Relaxed surfaces of UNiGa5 (P4/mmm)

Miller indices refer to the conventional cell with roughly a = 4.2 Å, c = 6.8 Å. A slab's termination, or an adsorbate's site, needn't be the most stable one. Unless it was free, the lattice is the bulk crystal's, which may come from another functional.

A (112) slab (50 Ga, 10 Ni and 10 U atoms), relaxed in r2SCAN:
70
Lattice="5.9656 0 0 0 18.0852 0 0 0 24.911" pbc="T T F"
Ga 1.62 4.221 7.681
Ga 4.346 4.221 7.681
Ga 1.62 13.263 7.681
Ga 4.346 13.263 7.681
Ga 1.544 0.678 8.031
Ga 4.422 0.678 8.031
U 2.983 7.046 7.96
Ga 0 7.407 8.028
Ga 1.544 9.72 8.031
Ga 4.422 9.72 8.031
U 2.983 16.089 7.96
Ga 0 16.449 8.028
Ni 0 2.556 8.207
Ni 0 11.598 8.207
Ga 1.514 2.467 10.004
Ga 4.452 2.467 10.004
Ga 1.514 11.51 10.004
Ga 4.452 11.51 10.004
U 0 5.113 10.111
U 0 14.155 10.111
Ga 2.983 5.121 10.215
Ga 2.983 14.164 10.215
Ni 2.983 0.565 10.356
Ga 1.468 7.728 10.438
Ga 4.498 7.728 10.438
Ni 2.983 9.607 10.356
Ga 1.468 16.771 10.438
Ga 4.498 16.771 10.438
Ga 1.479 0.558 12.272
Ga 4.487 0.558 12.272
Ga 1.479 9.601 12.272
Ga 4.487 9.601 12.272
Ga 0 3.139 12.456
U 2.983 3.139 12.456
Ni 0 7.66 12.456
Ga 0 12.182 12.456
U 2.983 12.182 12.456
Ni 0 16.703 12.456
Ga 1.479 5.72 12.639
Ga 4.487 5.72 12.639
Ga 1.479 14.763 12.639
Ga 4.487 14.763 12.639
Ga 1.468 7.593 14.473
Ga 4.498 7.593 14.473
Ga 1.468 16.635 14.473
Ga 4.498 16.635 14.473
Ni 2.983 5.713 14.555
Ni 2.983 14.756 14.555
Ga 2.983 1.157 14.696
Ga 2.983 10.2 14.696
U 0 1.165 14.8
U 0 10.208 14.8
Ga 1.514 3.811 14.907
Ga 4.452 3.811 14.907
Ga 1.514 12.854 14.907
Ga 4.452 12.854 14.907
Ni 0 3.723 16.704
Ni 0 12.765 16.704
Ga 1.544 5.601 16.88
Ga 4.422 5.601 16.88
Ga 0 7.914 16.883
Ga 1.544 14.643 16.88
Ga 4.422 14.643 16.88
Ga 0 16.957 16.883
U 2.983 8.275 16.951
U 2.983 17.317 16.951
Ga 1.62 2.057 17.23
Ga 4.346 2.057 17.23
Ga 1.62 11.1 17.23
Ga 4.346 11.1 17.23

A (100) slab (30 Ga, 6 Ni and 6 U atoms), relaxed in r2SCAN with the first 14 atoms held:
42
Lattice="7.9984 0 0 -3.5489 7.168 0 0 0 25.9658" pbc="T T F"
U 0 0 11.928
Ga 2.894 0.686 11.928
Ni 5.112 1.792 11.928
Ga -0.669 2.898 11.928
U 2.225 3.584 11.928
Ga 5.118 4.27 11.928
Ni -0.662 5.376 11.928
Ga 1.556 6.482 11.928
Ga 6.217 1.106 14.038
Ga 1.112 1.792 14.038
Ga 4.006 2.478 14.038
Ga 0.444 4.69 14.038
Ga 3.337 5.376 14.038
Ga -1.768 6.062 14.038
Ga 2.934 0.661 7.642
Ga -0.709 2.923 7.642
Ga 5.159 4.245 7.642
Ga 1.515 6.507 7.642
U 0 0 7.669
U 2.225 3.584 7.669
Ni 5.112 1.792 7.893
Ni -0.662 5.376 7.893
Ga 6.237 1.093 9.828
Ga 1.112 1.792 9.78
Ga 3.986 2.491 9.828
Ga 0.464 4.677 9.828
Ga 3.337 5.376 9.78
Ga -1.788 6.075 9.828
Ni 5.112 1.792 16.078
Ni -0.662 5.376 16.078
U 0 0 16.186
Ga 2.902 0.681 16.2
Ga -0.678 2.903 16.2
U 2.225 3.584 16.186
Ga 5.127 4.265 16.2
Ga 1.547 6.487 16.2
Ga 6.19 1.123 18.319
Ga 1.112 1.792 18.292
Ga 4.033 2.461 18.319
Ga 0.416 4.707 18.319
Ga 3.337 5.376 18.292
Ga -1.74 6.045 18.319

A (001) slab (20 Ga, 4 Ni and 4 U atoms, net moment 0.2 μB), relaxed in r2SCAN:
28
Lattice="5.9656 0 0 0 5.9656 0 0 0 29.0112" pbc="T T F"
Ni 2.983 2.983 8.465
Ga 1.378 1.378 8.949
Ga 4.587 1.378 8.949
Ga 1.378 4.587 8.949
Ga 4.587 4.587 8.949
U 0 0 11.132
U 2.983 2.983 11.052
Ga 2.983 0 11.208
Ga 0 2.983 11.208
Ga 1.501 1.501 13.203
Ga 4.465 1.501 13.203
Ga 1.501 4.465 13.203
Ga 4.465 4.465 13.203
Ni 0 0 14.497
Ni 2.983 2.983 14.514
Ga 1.482 1.482 15.808
Ga 4.484 1.482 15.808
Ga 1.482 4.484 15.808
Ga 4.484 4.484 15.808
Ga 2.983 0 17.803
Ga 0 2.983 17.803
U 2.983 2.983 17.879
U 0 0 17.96
Ga 1.604 1.604 20.063
Ga 4.361 1.604 20.063
Ga 1.604 4.361 20.063
Ga 4.361 4.361 20.063
Ni 0 0 20.546

A (113) slab (60 Ga, 12 Ni and 12 U atoms), relaxed in r2SCAN:
84
Lattice="5.9656 0 0 0 22.4726 0 0 0 26.2438" pbc="T T F"
Ga 1.658 4.21 7.688
Ga 4.308 4.21 7.688
Ni 0 2.629 8.169
Ga 1.237 14.876 8.177
Ga 4.729 14.876 8.177
U 2.983 6.716 8.563
Ga 0 6.782 8.615
U 0 17.742 8.658
Ga 2.983 18.139 8.847
Ga 1.478 9.18 9.178
Ga 4.488 9.18 9.178
Ga 1.39 20.326 9.282
Ga 4.576 20.326 9.282
Ga 1.55 1.365 9.374
Ga 4.415 1.365 9.374
Ga 1.64 12.638 9.526
Ga 4.325 12.638 9.526
Ni 0 10.949 9.805
Ni 2.983 22.043 9.805
U 0 4.021 10.223
Ga 2.983 4.224 10.376
U 2.983 15.351 10.419
Ga 0 15.609 10.682
Ga 1.441 6.589 11.075
Ga 4.525 6.589 11.075
Ga 1.526 17.897 11.234
Ga 4.439 17.897 11.234
Ni 2.983 8.48 11.316
Ga 1.545 10.441 11.515
Ga 4.421 10.441 11.515
Ni 0 19.747 11.525
Ga 1.461 21.67 11.566
Ga 4.505 21.67 11.566
Ga 0 1.701 12.149
U 2.983 1.729 12.11
U 0 12.983 12.147
Ga 2.983 12.963 12.23
Ga 1.472 4.209 12.835
Ga 4.493 4.209 12.835
Ni 0 6.161 13.049
Ga 1.507 15.454 13.031
Ga 4.459 15.454 13.031
Ga 1.476 8.109 13.208
Ga 4.49 8.109 13.208
Ni 2.983 17.402 13.189
Ga 1.511 19.354 13.404
Ga 4.455 19.354 13.404
Ga 0 10.6 14.008
U 2.983 10.58 14.091
U 0 21.834 14.129
Ga 2.983 21.862 14.089
Ga 1.522 1.893 14.672
Ga 4.443 1.893 14.672
Ni 2.983 3.816 14.713
Ga 1.438 13.122 14.723
Ga 4.527 13.122 14.723
Ni 0 15.083 14.923
Ga 1.456 5.666 15.004
Ga 4.509 5.666 15.004
Ga 1.542 16.974 15.164
Ga 4.424 16.974 15.164
Ga 2.983 7.954 15.556
U 0 8.212 15.819
Ga 0 19.339 15.862
U 2.983 19.542 16.015
Ni 0 1.521 16.433
Ni 2.983 12.614 16.433
Ga 1.343 10.926 16.712
Ga 4.623 10.926 16.712
Ga 1.433 22.198 16.865
Ga 4.533 22.198 16.865
Ga 1.593 3.237 16.956
Ga 4.373 3.237 16.956
Ga 1.505 14.383 17.061
Ga 4.461 14.383 17.061
Ga 0 5.425 17.391
U 2.983 5.822 17.581
Ga 2.983 16.781 17.623
U 0 16.848 17.675
Ga 1.746 8.688 18.061
Ga 4.219 8.688 18.061
Ni 2.983 20.934 18.069
Ga 1.325 19.353 18.55
Ga 4.641 19.353 18.55

A (100) slab (60 Ga, 12 Ni and 12 U atoms), relaxed in r2SCAN:
84
Lattice="7.9984 0 0 -0.9006 14.3359 0 0 0 28.075" pbc="T T F"
Ga 1.776 1.231 7.738
Ga 7.161 1.954 7.715
Ga 3.796 2.628 7.693
Ga -0.258 4.555 7.69
Ga 4.382 5.22 7.7
Ga 1.781 5.922 7.726
Ga 5.115 0.656 9.637
Ga 0.617 7.846 9.564
Ga 2.031 13.672 9.578
U 5.773 3.589 9.75
Ga 6.436 6.517 9.657
U 3.534 7.206 9.763
Ga 4.261 10.111 9.753
U 1.331 10.757 9.761
Ga 6.382 11.404 9.764
U -0.887 14.306 9.775
Ni 2.938 1.832 9.933
Ga 0.706 2.879 9.891
Ga 2.846 4.299 9.884
Ni 0.612 5.346 9.925
Ni 6.441 8.943 9.982
Ni 4.204 12.573 9.982
Ga 1.823 1.037 11.916
Ga 6.887 1.783 11.885
Ga 4.05 2.455 11.94
Ga 7.505 4.707 11.937
Ga 4.65 5.386 11.881
Ga 1.728 6.144 11.903
Ga 5.3 8.288 11.941
Ga 2.424 8.976 11.89
Ga -0.428 9.643 11.935
Ga 3.07 11.868 11.931
Ga 0.238 12.535 11.895
Ga 5.34 13.216 11.95
U 0.007 0.002 14.033
Ni 2.887 1.792 14.037
Ga 0.666 2.9 13.999
U 5.766 3.582 14.042
Ga 2.874 4.275 13.997
Ni 0.663 5.385 14.021
U 3.54 7.167 14.033
Ni 6.436 8.96 14.037
Ga 4.222 10.065 14.021
U 1.334 10.752 14.042
Ga 6.438 11.433 14.019
Ga 5.108 0.683 14.076
Ga 6.434 6.486 14.056
Ga 0.651 7.854 14.054
Ni 4.21 12.535 14.053
Ga 1.999 13.645 14.078
Ga 1.724 1.129 16.135
Ga 7.532 4.704 16.125
Ga 1.803 6.052 16.144
Ga 5.301 8.277 16.14
Ga -0.426 9.632 16.133
Ga 5.366 13.212 16.137
Ga 6.885 1.8 16.189
Ga 3.95 2.546 16.158
Ga 4.635 5.385 16.18
Ga 2.449 8.944 16.185
Ga 3.145 11.775 16.172
Ga 0.222 12.534 16.194
Ni 2.836 1.752 18.142
Ni 0.669 5.347 18.092
Ni 6.43 8.977 18.093
Ni 4.261 12.574 18.15
Ga 5.067 0.704 18.184
Ga 2.027 13.621 18.191
U 5.759 3.613 18.3
Ga 6.489 6.515 18.312
U 3.542 7.163 18.315
Ga 0.612 7.809 18.322
U 1.338 10.714 18.312
U -0.9 14.33 18.325
Ga 0.659 2.927 18.437
Ga 6.435 11.402 18.417
Ga 2.842 4.248 18.496
Ga 4.255 10.073 18.511
Ga 3.997 2.353 20.337
Ga 3.092 11.998 20.348
Ga 1.977 0.956 20.382
Ga 6.612 1.63 20.36
Ga 0.491 12.7 20.375
Ga 5.131 13.364 20.385
